Relaxed structures from a DFT study of interstitial W in In3AlAs4 (P-43m)

They can include metastable forms and reference structures, such as a clean host or a free molecule. Learned potentials proposed many of the starting structures, and made any amorphous part.

A periodic cell (Al6As24In18W, charge +4), relaxed in r2SCAN+rVV10:
49
Lattice="-5.9727 -5.9727 5.9727 -5.9727 5.9727 5.9727 -5.9727 0 -11.9455" pbc="T T T"
As -7.371 1.399 -7.516
As -10.585 -1.456 -7.325
In -8.951 2.912 -6.114
Al -6.009 0.02 -6.002
Al -11.964 0.033 -5.941
In -8.992 -2.879 -5.846
As -10.634 -4.797 -4.785
As -13.337 -1.494 -4.567
As -10.481 1.446 -4.553
As -4.582 1.466 -4.622
As -7.347 -1.413 -4.514
In -11.799 3.197 -3.176
In -11.874 -2.955 -2.977
In -3.12 -0.006 -3.024
In -8.876 0.067 -3.011
In -5.793 2.866 -2.814
As -10.383 -1.43 -1.488
As -4.577 -1.425 -1.399
As -13.317 1.423 -1.428
As -7.404 1.447 -1.383
As -10.501 4.565 -1.407
As -16.592 -1.175 -1.156
In -8.904 -2.949 0.049
W -14.665 0.026 0.009
Al -11.689 0.012 -0.022
Al -5.99 -0.003 0.04
Al -0.558 -0.002 0.017
In -8.915 3.019 0.031
As -13.306 -1.397 1.408
As -1.7 -1.516 1.517
As -7.354 -1.442 1.488
As -10.441 1.464 1.463
As -4.566 1.466 1.456
As -7.425 4.593 1.486
In -5.981 -3.03 3.041
In -8.868 0.027 2.998
In -11.908 2.987 2.999
In -6.023 2.982 2.972
In -3.132 0.003 3.055
In -14.949 0.125 3.088
As -7.619 -4.469 4.466
As -10.525 -1.312 4.543
As -13.348 1.488 4.57
As -7.388 1.483 4.608
In -9.057 -2.931 5.97
Al -12.002 -0.004 6
In -9.096 2.895 5.97
As -10.569 1.361 7.463
In -8.988 -0.152 8.879

A periodic cell (Al6As24In18W, charge +4, atomic moments summing to 1.6 μB), relaxed in r2SCAN+rVV10:
49
Lattice="-5.9727 -5.9727 5.9727 -5.9727 5.9727 5.9727 -5.9727 0 -11.9455" pbc="T T T"
As -7.369 1.366 -7.462
In -8.928 -2.791 -5.993
In -8.937 2.807 -5.979
Al -5.978 0.008 -5.945
As -10.492 -4.591 -4.556
As -4.536 1.448 -4.58
As -7.36 -1.412 -4.495
As -10.528 1.375 -4.515
In -11.865 3.091 -3.114
In -8.911 0.014 -2.969
In -3.032 -0.002 -2.983
In -12.013 -2.869 -2.891
In -5.84 2.874 -2.855
As -16.479 -1.394 -1.405
As -10.439 -1.433 -1.43
As -4.568 -1.423 -1.444
As -13.381 1.409 -1.401
As -7.415 1.436 -1.399
As -10.56 4.477 -1.352
In -8.916 -2.984 0.025
W -14.937 -0.002 -0.003
Al -11.787 0.015 0.004
Al -5.974 -0.015 -0.001
Al -0.15 0.002 -0.003
In -8.922 2.978 0.049
As -13.379 -1.386 1.39
As -7.381 -1.43 1.435
As -1.509 -1.438 1.429
As -4.524 1.43 1.398
As -7.408 4.598 1.442
As -10.469 1.441 1.467
In -6.102 2.869 2.85
In -5.999 -3.003 2.974
In -8.909 -0.007 2.98
In -3.039 -0.001 2.974
In -11.917 2.967 2.991
In -14.947 -0.029 3.196
As -7.434 -4.538 4.507
As -10.501 -1.38 4.533
As -4.59 -1.424 4.512
As -13.339 1.444 4.564
As -7.409 1.448 4.573
In -8.984 -2.997 5.926
Al -5.97 0.013 5.941
In -9 2.997 5.929
Al -11.937 -0.008 5.975
As -7.371 -1.47 7.328
As -10.542 1.465 7.374
In -8.962 -0.015 8.758

A periodic cell (Al6As24In18W, charge +2), relaxed in r2SCAN+rVV10:
49
Lattice="-5.9727 -5.9727 5.9727 -5.9727 5.9727 5.9727 -5.9727 0 -11.9455" pbc="T T T"
In -8.981 -0.008 -8.925
As -7.382 1.472 -7.461
As -10.37 -1.488 -7.273
In -9.024 2.948 -6.054
Al -11.866 -0.004 -5.981
Al -5.95 0.109 -6.008
In -8.722 -2.989 -5.778
As -10.819 -4.75 -4.706
As -7.256 -1.3 -4.496
As -10.536 1.485 -4.499
In -3.075 0.026 -3.117
In -11.838 -2.962 -2.969
In -5.893 -2.927 -2.966
In -8.899 0.089 -3.027
In -11.914 3.081 -2.915
In -5.839 2.947 -2.839
As -13.423 1.178 -1.65
As -10.375 -1.399 -1.47
As -4.492 -1.364 -1.421
As -7.376 1.444 -1.391
As -10.463 4.612 -1.378
As -16.354 -1.134 -1.318
Al -0.375 -0.097 -0.068
Al -11.814 0.015 -0.066
Al -5.929 0.029 0.044
In -8.907 3.011 0.024
In -8.845 -2.879 0.062
W -14.701 0.224 0.313
As -10.517 -4.42 1.355
As -13.252 -1.458 1.386
As -10.489 1.472 1.417
As -7.375 4.581 1.438
As -7.281 -1.401 1.522
As -4.507 1.482 1.475
In -8.878 0.072 2.957
In -5.938 3.054 3.003
In -5.877 -2.975 3.109
In -14.937 0.173 3.102
As -7.508 -4.555 4.399
As -10.45 -1.334 4.551
As -13.32 1.532 4.57
As -7.321 1.475 4.568
In -8.956 -3.033 5.903
Al -11.975 0.01 5.94
In -9.006 2.939 5.933
As -7.284 -1.566 7.267
As -10.61 1.463 7.338
As -7.536 4.432 7.459
In -8.955 -0.092 8.563

A periodic cell (Al6As24In18W, charge +2, atomic moments summing to 1.6 μB), relaxed in r2SCAN+rVV10:
49
Lattice="-5.9727 -5.9727 5.9727 -5.9727 5.9727 5.9727 -5.9727 0 -11.9455" pbc="T T T"
As -7.348 1.449 -7.492
As -10.431 -1.444 -7.33
Al -11.908 0.018 -5.995
Al -5.929 0.11 -5.997
In -8.949 2.88 -6.017
In -8.768 -2.841 -5.836
As -10.735 -4.736 -4.497
As -7.278 -1.258 -4.482
As -10.534 1.452 -4.519
In -11.901 -2.868 -2.965
In -5.921 -2.939 -3.007
In -3.023 0.015 -3.019
In -8.933 0.086 -2.971
In -11.887 3.135 -3.043
As -13.249 1.247 -1.692
As -10.395 -1.421 -1.415
As -4.526 -1.403 -1.426
As -16.396 -1.324 -1.378
As -7.371 1.477 -1.42
As -10.493 4.538 -1.351
In -8.845 -2.954 0.034
Al -0.18 -0.082 -0.022
Al -11.819 0.031 -0.041
Al -5.937 0.029 0.013
In -8.906 2.979 0.047
W -14.729 0.429 0.163
As -10.489 -4.448 1.398
As -1.547 -1.493 1.412
As -13.401 -1.406 1.353
As -10.483 1.443 1.444
As -7.397 4.58 1.442
As -7.317 -1.409 1.467
As -4.532 1.462 1.454
In -8.891 0.021 2.976
In -2.999 0.002 2.987
In -5.956 3.037 2.989
In -11.835 -2.967 3.071
In -5.916 -2.966 3.054
In -14.927 0.038 3.146
As -7.416 -4.557 4.484
As -13.304 1.481 4.536
As -7.355 1.459 4.541
As -10.459 -1.361 4.561
In -8.963 -3.044 5.924
In -9.008 2.927 5.928
Al -11.953 0.005 5.972
As -7.346 -1.503 7.285
As -10.569 1.448 7.385
In -8.962 -0.078 8.717

A periodic cell (Al6As24In18W, charge +2, atomic moments summing to 3 μB), relaxed in r2SCAN+rVV10:
49
Lattice="-5.9727 -5.9727 5.9727 -5.9727 5.9727 5.9727 -5.9727 0 -11.9455" pbc="T T T"
As -7.396 1.39 -7.422
In -8.924 -2.852 -5.967
Al -11.926 0.011 -5.987
In -8.94 2.896 -5.968
Al -5.971 0.029 -5.946
As -10.617 -4.496 -4.57
As -13.304 -1.478 -4.58
As -7.355 -1.409 -4.505
As -10.513 1.41 -4.524
As -4.543 1.464 -4.545
In -8.927 0.019 -2.986
In -3.001 0.007 -3.005
In -11.848 3.074 -3.042
In -5.94 -2.965 -2.948
In -11.972 -2.897 -2.839
In -5.845 2.909 -2.807
As -13.382 1.418 -1.498
As -16.424 -1.359 -1.418
As -10.461 -1.375 -1.387
As -4.53 -1.394 -1.417
As -7.417 1.423 -1.383
As -10.503 4.558 -1.379
In -8.936 -2.956 0.044
Al -5.96 0.005 0.027
Al -0.08 0.001 -0.025
In -8.932 2.999 0.041
Al -11.887 0.03 0.057
W -14.832 0.119 0.199
As -13.275 -1.527 1.448
As -4.531 1.459 1.427
As -7.385 4.571 1.448
As -7.37 -1.42 1.458
As -10.498 1.468 1.467
In -2.992 0.008 2.944
In -5.966 -2.976 3.014
In -8.919 0.024 2.977
In -5.982 2.982 2.977
In -14.855 -0.011 3.107
As -7.421 -4.537 4.508
As -4.53 -1.397 4.523
As -10.465 -1.364 4.578
As -7.384 1.449 4.562
As -13.349 1.477 4.582
In -8.966 2.992 5.949
In -8.943 -2.997 5.962
Al -11.945 0.015 5.99
As -10.538 1.478 7.382
As -7.416 4.528 7.397
In -8.948 -0.009 8.776

A periodic cell (Al6As24In18W), relaxed in r2SCAN+rVV10:
49
Lattice="-5.9727 -5.9727 5.9727 -5.9727 5.9727 5.9727 -5.9727 0 -11.9455" pbc="T T T"
As -7.381 1.418 -7.458
As -10.538 -1.406 -7.378
Al -5.923 0.124 -5.962
In -8.994 2.891 -6.026
Al -11.948 0.031 -5.937
In -8.831 -2.625 -5.834
As -10.674 -4.681 -4.691
As -13.318 -1.488 -4.563
As -10.503 1.415 -4.484
As -7.18 -1.225 -4.378
In -11.87 -3.01 -2.999
In -11.892 3.082 -3.019
In -3.184 -0.07 -2.908
In -8.898 0.08 -2.899
As -4.842 -1.604 -1.62
As -13.359 1.366 -1.545
As -10.443 -1.454 -1.442
As -7.344 1.513 -1.376
As -10.509 4.586 -1.383
Al -11.756 0.048 0.033
Al -5.879 -0.03 -0.04
In -8.867 3.085 0.036
In -8.844 -2.874 0.095
W -14.386 0.631 0.595
As -10.452 -4.442 1.413
As -13.379 -1.521 1.352
As -10.286 1.407 1.423
As -4.53 1.441 1.427
As -7.293 -1.364 1.532
As -7.413 4.624 1.525
In -12.652 2.192 2.19
In -5.963 -3.053 3.037
In -11.853 -2.947 3.04
In -3.003 -0.006 2.972
In -5.991 2.967 2.975
In -8.84 0.027 3.095
In -14.817 0.162 3.314
As -7.5 -4.588 4.495
As -4.53 4.529 4.532
As -10.48 -1.367 4.598
As -7.391 1.514 4.65
As -13.157 1.592 4.728
In -9.141 3.077 5.874
Al -6.138 5.863 5.877
In -8.947 -2.999 5.971
Al -11.908 0.008 6.084
As -10.473 1.44 7.437
As -7.5 4.481 7.381
In -8.954 -0.073 8.873

A periodic cell (Al6As24In18W, atomic moments summing to 1.6 μB), relaxed in r2SCAN+rVV10:
49
Lattice="-5.9727 -5.9727 5.9727 -5.9727 5.9727 5.9727 -5.9727 0 -11.9455" pbc="T T T"
As -7.395 1.403 -7.424
In -8.977 -2.626 -6.013
In -8.95 2.951 -6.005
Al -11.931 0.05 -5.946
Al -5.941 0.078 -5.937
As -10.644 -4.406 -4.75
As -13.309 -1.447 -4.544
As -7.304 -1.338 -4.487
As -10.472 1.438 -4.504
As -4.511 1.492 -4.525
In -8.877 0.053 -2.953
In -11.903 3.034 -3.007
In -11.927 -2.985 -2.936
In -3.155 -0.083 -2.909
In -5.893 2.963 -2.849
As -4.81 -1.598 -1.601
As -10.418 -1.446 -1.488
As -16.436 -1.392 -1.427
As -13.388 1.439 -1.431
As -7.378 1.453 -1.347
As -10.547 4.518 -1.339
Al -0.075 0.007 -0.087
Al -11.705 -0.022 0.044
Al -5.882 -0.047 -0.026
In -8.905 -2.914 0.081
In -8.871 3.057 0.071
W -14.433 0.513 0.697
As -13.158 -1.588 1.313
As -10.328 1.411 1.45
As -4.529 1.468 1.405
As -7.346 -1.378 1.497
As -7.385 4.61 1.527
In -12.701 2.158 2.244
In -2.973 0.035 2.917
In -6.008 -3.054 2.985
In -5.962 2.979 3.001
In -8.851 0.031 3.087
In -14.852 0.009 3.311
As -4.628 -1.33 4.431
As -7.498 -4.57 4.495
As -10.476 -1.367 4.599
As -7.387 1.518 4.643
As -13.248 1.497 4.746
In -9.08 3.124 5.886
In -8.929 -2.965 5.977
Al -11.881 0.015 6.092
As -10.442 1.475 7.429
As -7.406 4.541 7.375
In -8.913 0.001 8.899

A periodic cell (Al6As24In18W, charge -2), relaxed in r2SCAN+rVV10:
49
Lattice="-5.9727 -5.9727 5.9727 -5.9727 5.9727 5.9727 -5.9727 0 -11.9455" pbc="T T T"
As -7.43 1.466 -7.407
Al -5.833 0.197 -6.019
Al -11.943 0.113 -5.924
In -9.01 2.969 -5.94
In -8.932 -2.557 -5.835
As -10.966 -4.731 -4.61
As -13.334 -1.425 -4.582
As -7.11 -1.165 -4.539
As -10.548 1.494 -4.413
In -11.972 -2.964 -2.973
In -14.846 -0.033 -2.956
In -3.234 -0.028 -2.968
In -8.783 0.111 -3.04
In -12.07 2.981 -2.798
As -10.102 -1.681 -1.661
As -4.831 -1.597 -1.623
As -7.328 1.551 -1.412
As -13.234 1.103 -1.283
As -10.486 4.542 -1.346
Al -11.481 -0.28 -0.247
Al -5.876 0.002 -0.076
In -8.678 -3.009 0.103
In -8.933 2.977 0.081
W -14.673 0.866 0.831
As -13.294 -1.303 1.096
As -10.489 -4.324 1.425
As -10.398 1.269 1.369
As -4.524 1.476 1.396
As -7.266 -1.341 1.517
As -7.456 4.575 1.522
In -12.735 2.252 2.212
In -2.969 0.05 2.929
In -12.021 -2.748 2.955
In -6 2.972 2.978
In -5.928 -3.001 3.063
In -8.877 0.022 3.07
In -14.801 0.143 3.396
As -7.495 -4.615 4.437
As -4.582 -1.268 4.533
As -4.554 4.52 4.522
As -10.451 -1.409 4.608
As -7.425 1.527 4.628
As -13.003 1.467 4.783
In -8.889 -3.015 5.94
In -9.179 3.057 5.899
Al -6.207 5.798 5.857
Al -11.821 -0.074 6.174
As -7.531 4.414 7.413
As -10.434 1.416 7.527

A periodic cell (Al6As24In18W, charge -2, atomic moments summing to 1.5 μB), relaxed in r2SCAN+rVV10:
49
Lattice="-5.9727 -5.9727 5.9727 -5.9727 5.9727 5.9727 -5.9727 0 -11.9455" pbc="T T T"
In -8.933 0.058 -8.971
As -7.38 1.504 -7.445
Al -5.895 0.149 -6.008
In -9.087 -2.74 -5.938
Al -11.956 0.129 -5.919
In -8.936 2.982 -5.945
As -7.276 -1.257 -4.629
As -10.513 1.513 -4.45
As -10.879 -4.723 -4.425
In -11.929 -2.875 -2.998
In -14.859 0.048 -2.963
In -8.794 0.095 -3.05
In -3.185 -0.048 -2.927
In -12.007 3.047 -2.89
As -10.145 -1.605 -1.609
As -4.834 -1.569 -1.605
As -16.444 -1.359 -1.365
As -13.127 1.185 -1.4
As -7.341 1.52 -1.403
As -10.502 4.514 -1.319
Al -11.51 -0.204 -0.187
Al -0.165 -0.062 -0.004
Al -5.889 0.001 -0.04
In -8.735 -3.037 0.062
In -8.903 2.992 0.093
W -14.599 0.678 0.677
As -13.145 -1.428 1.187
As -10.476 -4.417 1.43
As -1.559 -1.513 1.429
As -10.38 1.319 1.4
As -4.531 1.478 1.438
As -7.329 -1.358 1.492
As -7.419 4.582 1.535
In -12.774 2.187 2.123
In -11.915 -2.862 3.019
In -5.949 3.025 3.037
In -5.989 -2.976 3.051
In -8.874 0.035 3.079
In -14.866 0.002 3.269
As -7.481 -4.594 4.492
As -4.631 -1.263 4.518
As -10.441 -1.393 4.626
As -7.422 1.553 4.634
As -13.129 1.415 4.691
In -9.182 3.081 5.902
In -8.9 -3.005 5.985
Al -11.863 -0.032 6.129
As -7.396 -1.38 7.375
As -10.486 1.457 7.508

A periodic cell (Al6As24In18W, charge -4), relaxed in r2SCAN+rVV10:
49
Lattice="-5.9727 -5.9727 5.9727 -5.9727 5.9727 5.9727 -5.9727 0 -11.9455" pbc="T T T"
In -8.808 -0.023 -8.913
As -7.255 1.51 -7.428
As -10.48 -1.407 -7.347
Al -11.946 0.016 -5.947
Al -5.997 -0.015 -5.94
In -8.911 2.893 -5.899
In -9.537 -3.207 -5.582
As -7.035 -1.903 -4.796
As -11.407 -4.828 -4.727
As -13.182 -1.519 -4.45
As -10.469 1.327 -4.438
In -2.977 0.152 -3.286
W -8.353 -3.058 -3.04
In -14.8 -0.08 -2.96
In -11.261 -2.822 -2.757
In -9.054 -0.379 -2.824
In -11.961 2.869 -2.846
As -7.349 1.346 -1.577
As -10.524 4.585 -1.445
As -4.192 -1.157 -1.292
As -13.721 1.609 -1.286
As -10.929 -0.87 -0.956
In -9.047 -2.689 -0.389
In -8.94 2.893 -0.178
Al -5.91 0.064 -0.024
Al -12.382 0.368 0.387
As -10.504 -4.379 1.21
As -7.311 -1.485 1.299
As -7.402 4.494 1.29
As -4.428 1.399 1.422
As -10.438 1.533 1.499
As -13.67 -1.336 1.635
In -15.431 0.337 2.818
In -11.961 -2.925 2.895
In -5.861 -2.948 2.949
In -8.894 -0.084 2.857
In -5.952 2.937 2.884
In -11.455 3.251 3.166
As -12.945 1.317 4.211
As -7.39 -4.588 4.327
As -10.39 -1.522 4.51
As -7.391 1.382 4.468
As -4.498 4.381 4.462
Al -6.232 5.604 5.675
Al -11.88 -0.076 5.877
In -8.76 -3.042 5.986
In -8.992 2.809 5.975
As -10.518 1.282 7.418
As -7.468 4.301 7.412

A periodic cell (Al6As24In18W, charge -4, atomic moments summing to 1.2 μB), relaxed in r2SCAN+rVV10:
49
Lattice="-5.9727 -5.9727 5.9727 -5.9727 5.9727 5.9727 -5.9727 0 -11.9455" pbc="T T T"
In -8.804 -0.045 -8.898
As -7.242 1.536 -7.471
As -10.478 -1.415 -7.35
Al -5.977 0.013 -6.013
Al -11.93 0.008 -5.94
In -8.882 2.892 -5.91
In -9.461 -3.192 -5.603
As -11.389 -4.805 -4.827
As -7.132 -1.524 -4.569
As -13.18 -1.507 -4.441
As -10.446 1.328 -4.443
In -3.025 0.102 -3.292
W -8.327 -3.071 -3.044
In -14.816 -0.078 -2.941
In -11.967 2.875 -2.89
In -11.243 -2.847 -2.824
In -9.071 -0.336 -2.769
As -7.358 1.362 -1.541
As -10.529 4.578 -1.476
As -4.251 -1.215 -1.331
As -13.67 1.602 -1.281
As -10.929 -0.949 -0.971
In -9.045 -2.741 -0.366
In -8.925 2.95 -0.16
Al -5.905 0.052 -0.022
Al -12.334 0.339 0.363
As -10.531 -4.388 1.215
As -7.33 -1.48 1.302
As -7.373 4.507 1.305
As -4.397 1.374 1.413
As -10.416 1.533 1.486
As -13.652 -1.328 1.631
In -15.444 0.352 2.768
In -11.967 -2.927 2.909
In -8.897 -0.083 2.891
In -5.945 2.897 2.862
In -5.885 -2.954 2.952
In -11.511 3.154 3.151
As -7.426 -4.617 4.287
As -13.039 1.313 4.37
As -10.379 -1.54 4.524
As -7.381 1.375 4.483
As -4.5 4.352 4.456
Al -6.25 5.591 5.639
Al -11.841 -0.063 5.887
In -8.716 -3.07 5.99
In -9.006 2.808 5.961
As -10.512 1.296 7.448
As -7.481 4.303 7.392

A periodic cell (Al6As24In18W, charge +6), relaxed in r2SCAN+rVV10:
49
Lattice="-5.9727 -5.9727 5.9727 -5.9727 5.9727 5.9727 -5.9727 0 -11.9455" pbc="T T T"
As -7.354 1.351 -7.471
In -8.962 -2.701 -5.973
In -8.957 2.72 -5.978
Al -5.983 0.021 -5.922
As -10.424 -4.612 -4.597
As -4.531 1.451 -4.579
As -7.35 -1.408 -4.473
As -10.558 1.35 -4.48
In -11.82 3.171 -3.166
In -8.902 0.023 -2.951
In -3.041 -0.015 -2.982
In -12.057 -2.804 -2.818
In -5.779 2.834 -2.806
As -16.394 -1.38 -1.38
As -10.42 -1.428 -1.405
As -4.575 -1.419 -1.444
As -13.463 1.368 -1.374
As -7.415 1.444 -1.394
As -10.586 4.468 -1.323
W -14.927 0.005 -0.002
Al -11.768 0.005 0.023
Al -5.974 -0.015 -0.004
Al -0.173 0.005 -0.029
In -8.899 -2.984 0.059
In -8.928 2.963 0.055
As -13.47 -1.38 1.381
As -7.367 -1.421 1.439
As -1.518 -1.432 1.405
As -4.523 1.438 1.384
As -7.425 4.599 1.439
As -10.485 1.437 1.483
In -6.151 2.832 2.798
In -3.037 0.023 2.946
In -5.997 -3.004 2.964
In -8.894 -0.013 2.979
In -11.913 2.969 3
In -14.939 -0.031 3.284
As -7.425 -4.535 4.483
As -10.486 -1.37 4.532
As -4.594 -1.404 4.468
As -13.32 1.463 4.583
As -7.405 1.459 4.575
In -8.985 -3.012 5.909
Al -5.964 0.021 5.919
In -9.017 2.991 5.909
Al -11.943 -0.033 5.972
As -7.333 -1.504 7.291
As -10.56 1.461 7.36
In -8.945 -0.033 8.665

A periodic cell (Al6As24In18W, charge -3, atomic moments summing to 0.6 μB), relaxed in r2SCAN+rVV10:
49
Lattice="-5.9727 -5.9727 5.9727 -5.9727 5.9727 5.9727 -5.9727 0 -11.9455" pbc="T T T"
In -8.823 -0.027 -8.942
As -7.264 1.532 -7.487
As -10.458 -1.408 -7.351
Al -11.949 0.004 -5.967
Al -6.002 0.018 -6.029
In -8.903 2.898 -5.922
In -9.439 -3.197 -5.621
As -11.319 -4.824 -4.779
As -7.1 -1.628 -4.569
As -13.181 -1.52 -4.456
As -10.461 1.325 -4.469
In -2.993 0.129 -3.263
W -8.332 -3.025 -3.026
In -14.8 -0.078 -2.969
In -11.922 2.894 -2.898
In -11.247 -2.851 -2.834
In -9.111 -0.316 -2.775
As -7.363 1.345 -1.559
As -10.511 4.589 -1.453
As -4.223 -1.189 -1.296
As -13.66 1.617 -1.325
As -10.951 -0.947 -0.969
In -9.08 -2.721 -0.347
In -8.934 2.91 -0.166
Al -5.936 0.035 -0.019
Al -12.391 0.35 0.364
As -10.532 -4.417 1.225
As -7.33 -1.51 1.316
As -7.411 4.473 1.325
As -4.451 1.387 1.413
As -10.431 1.476 1.452
As -13.65 -1.353 1.631
In -15.378 0.338 2.793
In -11.962 -2.943 2.909
In -8.896 -0.102 2.877
In -5.938 2.924 2.901
In -5.854 -2.957 2.965
In -11.397 3.164 3.138
As -7.405 -4.58 4.332
As -13.014 1.418 4.355
As -10.409 -1.525 4.519
As -7.4 1.379 4.467
As -4.491 4.391 4.465
Al -6.245 5.607 5.657
Al -11.893 -0.108 5.909
In -8.779 -3.047 5.998
In -8.995 2.803 5.978
As -10.526 1.278 7.418
As -7.459 4.308 7.396

A periodic cell (Al6As24In18W, charge -1, atomic moments summing to 0.9 μB), relaxed in r2SCAN+rVV10:
49
Lattice="-5.9727 -5.9727 5.9727 -5.9727 5.9727 5.9727 -5.9727 0 -11.9455" pbc="T T T"
As -7.427 1.454 -7.401
Al -5.862 0.159 -6
In -8.937 -2.604 -5.882
Al -11.939 0.103 -5.931
In -8.976 2.98 -5.931
As -10.938 -4.693 -4.562
As -13.339 -1.417 -4.573
As -7.157 -1.221 -4.526
As -10.53 1.491 -4.437
In -14.848 0.006 -2.973
In -8.814 0.089 -3.027
In -12 -2.938 -2.943
In -3.205 -0.047 -2.934
In -12.009 3.04 -2.875
As -10.178 -1.636 -1.618
As -4.83 -1.6 -1.615
As -16.458 -1.415 -1.423
As -13.203 1.205 -1.358
As -7.345 1.525 -1.414
As -10.485 4.537 -1.343
Al -11.545 -0.219 -0.206
Al -5.875 -0.007 -0.067
In -8.723 -3.004 0.084
In -8.908 2.995 0.079
W -14.693 0.777 0.754
As -13.245 -1.368 1.205
As -10.475 -4.383 1.429
As -10.38 1.291 1.362
As -4.534 1.477 1.41
As -7.295 -1.35 1.5
As -7.437 4.588 1.526
In -12.726 2.193 2.157
In -2.984 0.051 2.942
In -5.959 -3.001 3.045
In -11.941 -2.835 3.004
In -5.984 2.992 2.998
In -8.875 0.025 3.067
In -14.805 0.102 3.363
As -7.491 -4.597 4.465
As -4.59 -1.295 4.523
As -10.447 -1.395 4.611
As -7.417 1.526 4.627
As -13.048 1.484 4.735
In -9.164 3.065 5.895
Al -6.169 5.833 5.876
In -8.902 -3.008 5.965
Al -11.843 -0.049 6.143
As -7.522 4.447 7.406
As -10.451 1.437 7.506

A periodic cell (Al6As24In18W, charge -1, atomic moments summing to 2.3 μB), relaxed in r2SCAN+rVV10:
49
Lattice="-5.9727 -5.9727 5.9727 -5.9727 5.9727 5.9727 -5.9727 0 -11.9455" pbc="T T T"
In -8.941 0.08 -8.945
As -7.33 1.511 -7.465
In -9.07 -2.702 -6.017
Al -5.894 0.136 -5.989
In -8.93 2.91 -5.957
Al -11.987 0.139 -5.92
As -7.353 -1.227 -4.608
As -10.52 1.491 -4.458
As -10.701 -4.844 -4.286
In -11.876 -2.881 -3.071
In -14.877 0.016 -2.965
In -8.883 0.074 -2.954
In -11.959 3.152 -2.996
In -3.109 -0.065 -2.867
As -4.819 -1.561 -1.598
As -13.037 1.24 -1.574
As -10.321 -1.541 -1.486
As -7.351 1.483 -1.373
As -16.424 -1.377 -1.339
As -10.487 4.514 -1.325
In -8.807 -3.02 0.032
Al -11.689 -0.127 -0.044
Al -5.891 -0.021 -0.016
Al -0.091 -0.061 0.058
In -8.91 2.975 0.094
W -14.498 0.708 0.439
As -13.271 -1.485 1.369
As -1.586 -1.464 1.409
As -10.393 1.337 1.44
As -4.54 1.473 1.445
As -10.436 -4.473 1.457
As -7.359 -1.384 1.475
As -7.418 4.602 1.499
In -12.771 2.254 2.073
In -5.998 -2.978 3.031
In -5.95 3.051 3.009
In -11.863 -2.958 3.062
In -8.864 0.026 3.083
In -14.77 -0.081 3.253
As -4.67 -1.247 4.503
As -7.408 -4.584 4.556
As -10.451 -1.393 4.612
As -13.159 1.475 4.615
As -7.419 1.572 4.616
In -9.179 3.071 5.898
In -8.923 -3.014 5.981
Al -11.882 -0.005 6.08
As -7.407 -1.396 7.362
As -10.488 1.448 7.497

A periodic cell (Al6As24In18W, charge +1, atomic moments summing to 0.8 μB), relaxed in r2SCAN+rVV10:
49
Lattice="-5.9727 -5.9727 5.9727 -5.9727 5.9727 5.9727 -5.9727 0 -11.9455" pbc="T T T"
As -7.38 1.378 -7.517
As -10.417 -1.461 -7.271
Al -11.94 -0.028 -5.951
Al -5.914 0.086 -6.034
In -9.003 2.777 -6.043
In -8.773 -2.897 -5.736
As -10.862 -4.717 -4.689
As -7.241 -1.267 -4.477
As -10.579 1.42 -4.474
In -3.086 0.022 -3.081
In -11.874 -2.976 -2.97
In -5.91 -2.939 -2.956
In -8.909 0.078 -2.98
In -11.864 3.152 -2.96
As -13.338 1.292 -1.602
As -10.396 -1.436 -1.452
As -4.503 -1.39 -1.397
As -7.383 1.47 -1.388
As -10.379 4.664 -1.439
As -16.367 -1.276 -1.286
Al -0.322 -0.105 -0.08
Al -11.862 -0.026 -0.048
Al -5.958 0.02 0.036
In -8.952 3.002 0.024
In -8.89 -2.917 0.1
W -14.697 0.369 0.352
As -13.354 -1.587 1.25
As -10.561 -4.431 1.406
As -10.526 1.437 1.426
As -7.319 -1.403 1.522
As -4.557 1.459 1.479
As -7.414 4.539 1.474
In -3.031 -0.055 2.968
In -8.909 0.059 2.978
In -5.914 -2.968 3.118
In -11.906 -2.921 3.09
In -14.759 0.255 3.058
In -5.923 3.062 3.063
As -7.515 -4.558 4.431
As -10.468 -1.348 4.579
As -7.355 1.446 4.571
As -13.254 1.545 4.681
In -8.987 -3.048 5.943
Al -11.958 -0.027 6.031
In -9.038 2.881 5.954
As -7.362 -1.548 7.336
As -10.594 1.425 7.438
As -7.538 4.413 7.404
In -8.947 -0.072 8.755

A periodic cell (Al6As24In18W, charge +1, atomic moments summing to 2.3 μB), relaxed in r2SCAN+rVV10:
49
Lattice="-5.9727 -5.9727 5.9727 -5.9727 5.9727 5.9727 -5.9727 0 -11.9455" pbc="T T T"
As -7.426 1.347 -7.455
In -8.958 -2.848 -6.015
Al -5.986 0.014 -5.956
In -8.979 2.858 -6.016
As -10.747 -4.367 -4.748
As -13.305 -1.512 -4.586
As -7.363 -1.445 -4.531
As -10.542 1.406 -4.527
As -4.609 1.476 -4.534
In -3.061 -0.013 -3.063
In -8.918 0.008 -3.033
In -11.904 3.023 -2.978
In -11.948 -2.968 -2.858
In -5.951 2.972 -2.823
As -10.44 -1.397 -1.457
As -13.427 1.362 -1.451
As -4.56 -1.421 -1.444
As -16.389 -1.332 -1.414
As -7.441 1.406 -1.39
As -10.513 4.541 -1.371
Al -0.1 0.012 -0.075
In -8.978 -2.969 0.049
Al -11.869 -0.017 0.002
Al -5.979 -0.011 0.01
In -8.957 2.975 0.049
W -14.853 0.104 0.429
As -13.178 -1.654 1.256
As -7.386 -1.437 1.449
As -4.555 1.462 1.4
As -10.528 1.432 1.46
As -7.392 4.537 1.45
In -2.987 -0.007 2.867
In -5.981 -3.004 3.004
In -8.931 0.01 2.971
In -11.967 2.948 3.032
In -5.96 2.991 3.013
In -14.887 -0.008 3.093
As -7.479 -4.573 4.445
As -4.535 -1.383 4.459
As -10.476 -1.379 4.574
As -13.376 1.434 4.63
As -7.389 1.428 4.552
In -8.945 -3.012 5.936
In -8.972 2.99 5.926
Al -11.944 -0.007 6.005
Al -5.959 -0.021 5.951
As -10.534 1.468 7.373
As -7.391 4.502 7.363
In -8.929 -0.017 8.758
